Relaxed structures: Pna21 BeSiN2(010) on F-43m BP(110)

2 cells of BeSiN2(010) on 3 of BP(110), with [001] along [001]; the film is strained by −3.1% and −3.4% in the plane and +1.7% along its normal. The learned potential PET-MAD placed the film on the substrate, for up to three pairs of terminations. DFT then relaxed up to 6 Å on each side of the interface, with the rest of the substrate held and the rest of the film rigid, and the same atoms of each slab alone.

The interface (42 B, 24 Be, 48 N, 42 P and 24 Si atoms), relaxed in r2SCAN+rVV10:
180
Lattice="0 4.527 0 -9.6031 0 0 0 0 51.84" pbc="T T F"
P -6.402 1.087 6.565
P -3.201 1.087 6.565
P 0.001 1.087 6.565
B -8.002 2.029 7.036
B -4.801 2.029 7.036
B -1.599 2.029 7.036
B -6.402 0.004 8.284
B -3.201 0.004 8.284
B 0 0.004 8.284
P -8.002 3.427 8.306
P -4.801 3.427 8.306
P -1.6 3.427 8.306
P -6.401 1.128 9.904
P -3.2 1.128 9.904
P 0.001 1.128 9.904
B -8.002 2.262 9.917
B -4.801 2.262 9.917
B -1.599 2.262 9.917
B -6.402 0 11.51
B -3.201 0 11.51
B 0 0 11.51
P -8.003 3.395 11.51
P -4.802 3.395 11.51
P -1.601 3.395 11.51
P -6.402 1.132 13.111
P -3.201 1.132 13.111
P 0 1.132 13.111
B -8.003 2.264 13.111
B -4.802 2.264 13.111
B -1.601 2.264 13.111
B -6.402 0 14.711
B -3.201 0 14.711
B 0 0 14.711
P -8.003 3.395 14.711
P -4.802 3.395 14.711
P -1.601 3.395 14.711
P -6.402 1.132 16.312
P -3.201 1.132 16.312
P 0 1.132 16.312
B -8.003 2.264 16.312
B -4.802 2.264 16.312
B -1.601 2.264 16.312
B -6.402 0 17.912
B -3.201 0 17.912
B 0 0 17.912
P -8.003 3.395 17.912
P -4.802 3.395 17.912
P -1.601 3.395 17.912
P -6.402 1.132 19.513
P -3.201 1.132 19.513
P 0 1.132 19.513
B -8.003 2.264 19.513
B -4.802 2.264 19.513
B -1.601 2.264 19.513
B -6.402 0 21.113
B -3.201 0 21.113
B 0 0 21.113
P -8.003 3.395 21.113
P -4.802 3.395 21.113
P -1.601 3.395 21.113
P -6.394 1.132 22.698
P -3.202 1.129 22.738
P -0.004 1.131 22.705
B -7.999 2.261 22.702
B -4.796 2.266 22.733
B -1.606 2.261 22.719
B -6.396 0.014 24.288
P -7.998 3.406 24.284
P -1.613 3.389 24.326
B -9.601 4.521 24.294
P -4.788 3.396 24.357
B -3.202 4.517 24.358
P -6.399 1.19 25.841
P -9.588 1.155 25.856
B -1.605 2.188 25.902
B -8.011 2.317 25.884
P -3.214 1.061 26.024
B -4.781 2.235 25.983
B -6.325 0.076 27.326
B -0.061 0.093 27.435
P -1.469 3.346 27.408
P -8.027 3.518 27.433
P -4.952 3.364 27.588
B -3.159 4.369 27.732
N -1.191 2.672 29.023
Si -6.052 0.994 29.103
Si -0.941 0.954 29.071
N -5.651 2.692 29.074
N -2.698 0.407 29.161
Be -7.483 3.358 29.405
Be -2.598 3.301 29.517
N -7.559 0.472 29.554
N -5.132 0.462 30.57
Si -3.538 0.997 30.618
Be -5.09 3.293 30.611
N -0.4 0.514 30.681
N -3.46 2.713 30.73
Be -0.295 3.339 30.693
Si -8.371 1.053 30.828
N -8.317 2.768 30.782
N -2.783 0.472 32.098
Be -5.92 1.031 32.115
Be -1.159 1.039 32.14
N -5.889 2.755 32.139
N -1.093 2.757 32.161
Si -7.509 3.317 32.199
Si -2.714 3.283 32.181
N -7.57 0.504 32.256
N -5.16 0.484 33.624
N -0.379 0.489 33.626
Be -3.535 1.029 33.602
N -3.501 2.743 33.606
N -8.303 2.754 33.629
Si -5.123 3.288 33.603
Si -0.315 3.295 33.618
Be -8.332 1.045 33.657
N -7.561 0.487 35.092
N -2.759 0.487 35.092
Si -5.944 1.027 35.075
Si -1.142 1.027 35.075
N -5.9 2.748 35.056
N -1.098 2.748 35.056
Be -7.54 3.298 35.077
Be -2.738 3.298 35.077
N -5.161 0.489 36.517
N -0.359 0.489 36.517
Si -8.345 1.025 36.534
Si -3.543 1.025 36.534
Be -5.138 3.299 36.533
Be -0.337 3.299 36.533
N -8.301 2.747 36.551
N -3.499 2.747 36.551
N -7.572 0.482 37.977
N -2.77 0.482 37.977
Be -5.931 1.038 37.995
Be -1.129 1.038 37.995
N -5.905 2.75 38.011
N -1.103 2.75 38.011
Si -7.522 3.291 37.993
Si -2.72 3.291 37.993
N -8.306 2.749 39.434
N -3.505 2.749 39.434
N -5.171 0.483 39.47
N -0.369 0.483 39.47
Be -8.331 1.037 39.452
Be -3.529 1.037 39.452
Si -5.121 3.292 39.453
Si -0.32 3.292 39.453
N -7.562 0.487 40.922
N -2.76 0.487 40.922
Si -5.944 1.027 40.912
Si -1.142 1.027 40.912
N -5.9 2.748 40.894
N -1.098 2.748 40.894
Be -7.54 3.298 40.915
Be -2.738 3.298 40.915
Be -5.128 3.305 42.33
Be -0.327 3.305 42.33
N -5.166 0.485 42.35
N -0.365 0.485 42.35
Si -8.351 1.027 42.351
Si -3.549 1.027 42.351
N -8.292 2.748 42.382
N -3.49 2.748 42.382
N -7.587 0.481 43.809
N -2.786 0.481 43.809
N -5.912 2.736 43.848
N -1.11 2.736 43.848
Si -7.516 3.289 43.841
Si -2.715 3.289 43.841
Be -5.954 1.029 43.906
Be -1.152 1.029 43.906
Be -8.518 1.126 45.077
Be -3.717 1.126 45.077
Si -4.988 3.439 45.089
Si -0.186 3.439 45.089
N -5.18 0.505 45.325
N -0.378 0.505 45.325
N -8.304 2.708 45.25
N -3.502 2.708 45.25

The strained slab of Pna21 BeSiN2(010) alone (24 Be, 48 N and 24 Si atoms), relaxed in r2SCAN+rVV10:
96
Lattice="0 4.527 0 -9.6031 0 0 0 0 30.24" pbc="T T F"
N -5.873 2.762 7.038
N -1.071 2.762 7.038
N -7.549 0.441 7.109
N -2.747 0.441 7.109
Si -6.057 1.166 7.262
Si -1.256 1.166 7.262
Be -7.349 3.378 7.273
Be -2.548 3.378 7.273
N -5.144 0.47 8.521
N -0.342 0.47 8.521
Si -8.336 1.02 8.524
Si -3.535 1.02 8.524
Be -5.099 3.291 8.457
Be -0.297 3.291 8.457
N -8.275 2.742 8.561
N -3.474 2.742 8.561
N -7.567 0.482 9.994
N -2.765 0.482 9.994
Be -5.93 1.036 10.034
Be -1.129 1.036 10.034
N -5.889 2.745 10.021
N -1.087 2.745 10.021
Si -7.509 3.285 10.019
Si -2.708 3.285 10.019
N -5.159 0.478 11.482
N -0.358 0.478 11.482
Be -8.323 1.03 11.467
Be -3.521 1.03 11.467
N -8.295 2.744 11.457
N -3.494 2.744 11.457
Si -5.114 3.282 11.466
Si -0.312 3.282 11.466
N -7.553 0.481 12.945
N -2.752 0.481 12.945
Si -5.936 1.021 12.928
Si -1.134 1.021 12.928
N -5.892 2.742 12.91
N -1.09 2.742 12.91
Be -7.532 3.292 12.93
Be -2.731 3.292 12.93
N -5.153 0.483 14.37
N -0.351 0.483 14.37
Si -8.337 1.02 14.388
Si -3.535 1.02 14.388
N -8.293 2.741 14.405
N -3.492 2.741 14.405
Be -5.13 3.293 14.386
Be -0.329 3.293 14.386
N -7.564 0.476 15.831
N -2.763 0.476 15.831
Be -5.923 1.032 15.848
Be -1.121 1.032 15.848
Si -7.514 3.285 15.846
Si -2.712 3.285 15.846
N -5.897 2.744 15.865
N -1.095 2.744 15.865
N -5.163 0.477 17.323
N -0.362 0.477 17.323
Be -8.323 1.032 17.305
Be -3.521 1.032 17.305
N -8.299 2.743 17.287
N -3.497 2.743 17.287
Si -5.113 3.286 17.306
Si -0.312 3.286 17.306
N -5.892 2.742 18.747
N -1.09 2.742 18.747
N -7.554 0.481 18.775
N -2.752 0.481 18.775
Si -5.936 1.021 18.766
Si -1.134 1.021 18.766
Be -7.532 3.292 18.768
Be -2.731 3.292 18.768
N -5.158 0.479 20.204
N -0.357 0.479 20.204
Si -8.343 1.021 20.204
Si -3.541 1.021 20.204
N -8.284 2.742 20.235
N -3.482 2.742 20.235
Be -5.12 3.299 20.183
Be -0.319 3.299 20.183
N -7.579 0.475 21.663
N -2.778 0.475 21.663
N -5.904 2.73 21.701
N -1.102 2.73 21.701
Si -7.508 3.283 21.694
Si -2.707 3.283 21.694
Be -5.946 1.024 21.759
Be -1.144 1.024 21.759
Be -8.51 1.12 22.931
Be -3.709 1.12 22.931
Si -4.98 3.433 22.942
Si -0.178 3.433 22.942
N -8.296 2.702 23.104
N -3.494 2.702 23.104
N -5.172 0.499 23.178
N -0.37 0.499 23.178

The interface (42 B, 24 Be, 48 N, 42 P and 24 Si atoms), relaxed in r2SCAN+rVV10:
180
Lattice="0 4.527 0 -9.6031 0 0 0 0 51.84" pbc="T T F"
P -6.402 1.087 6.573
P -3.201 1.087 6.573
P 0.001 1.087 6.573
B -8.002 2.029 7.044
B -4.801 2.029 7.044
B -1.599 2.029 7.044
B -6.402 0.004 8.291
B -3.201 0.004 8.291
B 0 0.004 8.291
P -8.002 3.427 8.314
P -4.801 3.427 8.314
P -1.6 3.427 8.314
P -6.401 1.128 9.912
P -3.2 1.128 9.912
P 0.001 1.128 9.912
B -8.002 2.262 9.925
B -4.801 2.262 9.925
B -1.599 2.262 9.925
B -6.402 0 11.518
B -3.201 0 11.518
B 0 0 11.518
P -8.003 3.395 11.518
P -4.802 3.395 11.518
P -1.601 3.395 11.518
P -6.402 1.132 13.119
P -3.201 1.132 13.119
P 0 1.132 13.119
B -8.003 2.264 13.119
B -4.802 2.264 13.119
B -1.601 2.264 13.119
B -6.402 0 14.719
B -3.201 0 14.719
B 0 0 14.719
P -8.003 3.395 14.719
P -4.802 3.395 14.719
P -1.601 3.395 14.719
P -6.402 1.132 16.32
P -3.201 1.132 16.32
P 0 1.132 16.32
B -8.003 2.264 16.32
B -4.802 2.264 16.32
B -1.601 2.264 16.32
B -6.402 0 17.92
B -3.201 0 17.92
B 0 0 17.92
P -8.003 3.395 17.92
P -4.802 3.395 17.92
P -1.601 3.395 17.92
P -6.402 1.132 19.521
P -3.201 1.132 19.521
P 0 1.132 19.521
B -8.003 2.264 19.521
B -4.802 2.264 19.521
B -1.601 2.264 19.521
B -6.402 0 21.121
B -3.201 0 21.121
B 0 0 21.121
P -8.003 3.395 21.121
P -4.802 3.395 21.121
P -1.601 3.395 21.121
P -6.399 1.131 22.713
P -3.2 1.128 22.742
P -0.008 1.132 22.706
B -8.006 2.262 22.709
B -4.797 2.259 22.73
B -1.606 2.266 22.741
B -0.005 0.016 24.297
P -8.007 3.405 24.291
P -4.791 3.392 24.339
B -6.406 4.52 24.301
P -1.612 3.398 24.363
B -3.199 4.518 24.359
P -9.602 1.192 25.852
P -6.423 1.151 25.861
B -4.804 2.176 25.92
B -7.992 2.321 25.892
P -3.187 1.059 26.018
B -1.619 2.235 25.99
B -0.066 0.088 27.346
P -4.933 3.371 27.403
P -7.978 3.531 27.442
B -6.341 0.113 27.453
P -1.459 3.39 27.573
B -3.252 4.399 27.751
N -3.681 0.454 29.112
Si -5.4 0.955 29.087
Si -0.265 0.971 29.14
N -5.227 2.711 29.136
N -0.746 2.682 29.086
Be -8.412 3.41 29.432
Be -3.728 3.365 29.511
N -8.387 0.474 29.605
N -1.281 0.487 30.566
Be -2.869 1.03 30.588
Si -1.302 3.31 30.638
N -5.949 0.495 30.673
N -2.912 2.738 30.738
Si -6.069 3.317 30.672
Be -7.62 1.046 30.817
N -7.645 2.739 30.765
Be -5.224 1.04 32.135
Be -0.455 1.032 32.085
N -5.278 2.754 32.107
N -0.479 2.754 32.059
N -8.427 0.493 32.245
N -3.601 0.486 32.161
Si -8.461 3.312 32.169
Si -3.667 3.3 32.186
N -6.009 0.497 33.626
N -1.211 0.493 33.617
Si -7.631 1.04 33.638
Si -2.829 1.026 33.606
N -2.877 2.75 33.606
N -7.687 2.758 33.614
Be -6.057 3.311 33.613
Be -1.242 3.307 33.599
N -8.418 0.49 35.054
N -3.617 0.49 35.054
Si -5.233 1.033 35.074
Si -0.431 1.033 35.074
N -5.283 2.751 35.091
N -0.481 2.751 35.091
Be -8.443 3.305 35.073
Be -3.641 3.305 35.073
N -6.012 0.489 36.515
N -1.21 0.489 36.515
Be -7.652 1.039 36.536
Be -2.85 1.039 36.536
Si -6.056 3.295 36.533
Si -1.254 3.295 36.533
N -7.673 2.755 36.551
N -2.871 2.755 36.551
N -8.413 0.488 38.01
N -3.611 0.488 38.01
Be -5.25 1.04 37.992
Be -0.448 1.04 37.992
N -5.273 2.756 37.975
N -0.471 2.756 37.975
Si -8.456 3.293 37.993
Si -3.655 3.293 37.993
N -7.684 2.749 39.436
N -2.882 2.749 39.436
N -6.016 0.491 39.47
N -1.215 0.491 39.47
Si -7.633 1.032 39.452
Si -2.832 1.032 39.452
Be -6.042 3.306 39.454
Be -1.241 3.306 39.454
N -8.418 0.49 40.892
N -3.617 0.49 40.892
Si -5.233 1.033 40.912
Si -0.431 1.033 40.912
N -5.281 2.751 40.921
N -0.479 2.751 40.921
Be -8.443 3.305 40.911
Be -3.641 3.305 40.911
N -6.01 0.488 42.347
N -1.208 0.488 42.347
Be -7.646 1.045 42.33
Be -2.845 1.045 42.33
N -7.683 2.758 42.384
N -2.882 2.758 42.384
Si -6.063 3.297 42.351
Si -1.261 3.297 42.351
N -8.415 0.483 43.845
N -3.613 0.483 43.845
N -5.28 2.751 43.803
N -0.478 2.751 43.803
Si -8.467 3.29 43.847
Si -3.665 3.29 43.847
Be -5.221 1.032 43.891
Be -0.42 1.032 43.891
Si -7.409 1.115 45.068
Si -2.607 1.115 45.068
Be -6.153 3.419 45.088
Be -1.352 3.419 45.088
N -7.651 2.74 45.249
N -2.849 2.74 45.249
N -5.957 0.436 45.327
N -1.155 0.436 45.327

The strained slab of Pna21 BeSiN2(010) alone (24 Be, 48 N and 24 Si atoms), relaxed in r2SCAN+rVV10:
96
Lattice="0 4.527 0 -9.6031 0 0 0 0 30.24" pbc="T T F"
N -8.371 0.425 7.04
N -3.569 0.425 7.04
N -5.264 2.728 7.118
N -0.463 2.728 7.118
Si -5.022 1.104 7.295
Si -0.22 1.104 7.295
Be -8.554 3.402 7.264
Be -3.753 3.402 7.264
N -6.026 0.473 8.527
N -1.224 0.473 8.527
Be -7.635 1.022 8.483
Be -2.834 1.022 8.483
Si -6.077 3.278 8.521
Si -1.276 3.278 8.521
N -7.692 2.738 8.57
N -2.89 2.738 8.57
N -8.423 0.479 10.026
N -3.621 0.479 10.026
Be -5.257 1.034 10.034
Be -0.455 1.034 10.034
N -5.296 2.748 9.993
N -0.495 2.748 9.993
Si -8.474 3.285 10.021
Si -3.673 3.285 10.021
N -6.028 0.481 11.486
N -1.226 0.481 11.486
Si -7.647 1.02 11.465
Si -2.846 1.02 11.465
N -7.693 2.742 11.459
N -2.892 2.742 11.459
Be -6.056 3.294 11.469
Be -1.255 3.293 11.469
N -8.43 0.48 12.908
N -3.628 0.48 12.908
Si -5.245 1.023 12.927
Si -0.443 1.023 12.927
N -5.295 2.74 12.944
N -0.493 2.74 12.944
Be -8.454 3.295 12.927
Be -3.653 3.295 12.927
N -6.023 0.478 14.369
N -1.222 0.478 14.369
Be -7.664 1.028 14.389
Be -2.862 1.028 14.389
N -7.684 2.744 14.405
N -2.883 2.744 14.405
Si -6.067 3.284 14.387
Si -1.266 3.284 14.387
Be -5.262 1.03 15.845
Be -0.46 1.03 15.845
N -5.285 2.746 15.829
N -0.483 2.746 15.829
Si -8.468 3.283 15.847
Si -3.666 3.283 15.847
N -8.425 0.477 15.864
N -3.623 0.477 15.864
N -6.028 0.481 17.323
N -1.227 0.481 17.323
Si -7.645 1.022 17.305
Si -2.844 1.022 17.305
N -7.696 2.739 17.29
N -2.894 2.739 17.29
Be -6.054 3.295 17.307
Be -1.253 3.295 17.307
N -8.43 0.48 18.746
N -3.628 0.48 18.746
Si -5.245 1.023 18.765
Si -0.443 1.023 18.765
N -5.293 2.74 18.775
N -0.491 2.74 18.775
Be -8.454 3.295 18.765
Be -3.653 3.295 18.765
N -6.022 0.478 20.201
N -1.22 0.478 20.201
Be -7.658 1.034 20.184
Be -2.857 1.034 20.184
N -7.695 2.748 20.237
N -2.894 2.748 20.237
Si -6.075 3.287 20.204
Si -1.273 3.287 20.204
N -8.427 0.473 21.698
N -3.625 0.473 21.698
Be -5.233 1.021 21.745
Be -0.431 1.021 21.745
N -5.292 2.741 21.657
N -0.49 2.741 21.657
Si -8.478 3.28 21.701
Si -3.677 3.28 21.701
Si -7.42 1.105 22.921
Si -2.619 1.105 22.921
Be -6.165 3.409 22.941
Be -1.364 3.409 22.941
N -7.662 2.73 23.102
N -2.861 2.73 23.102
N -5.969 0.426 23.18
N -1.167 0.426 23.18
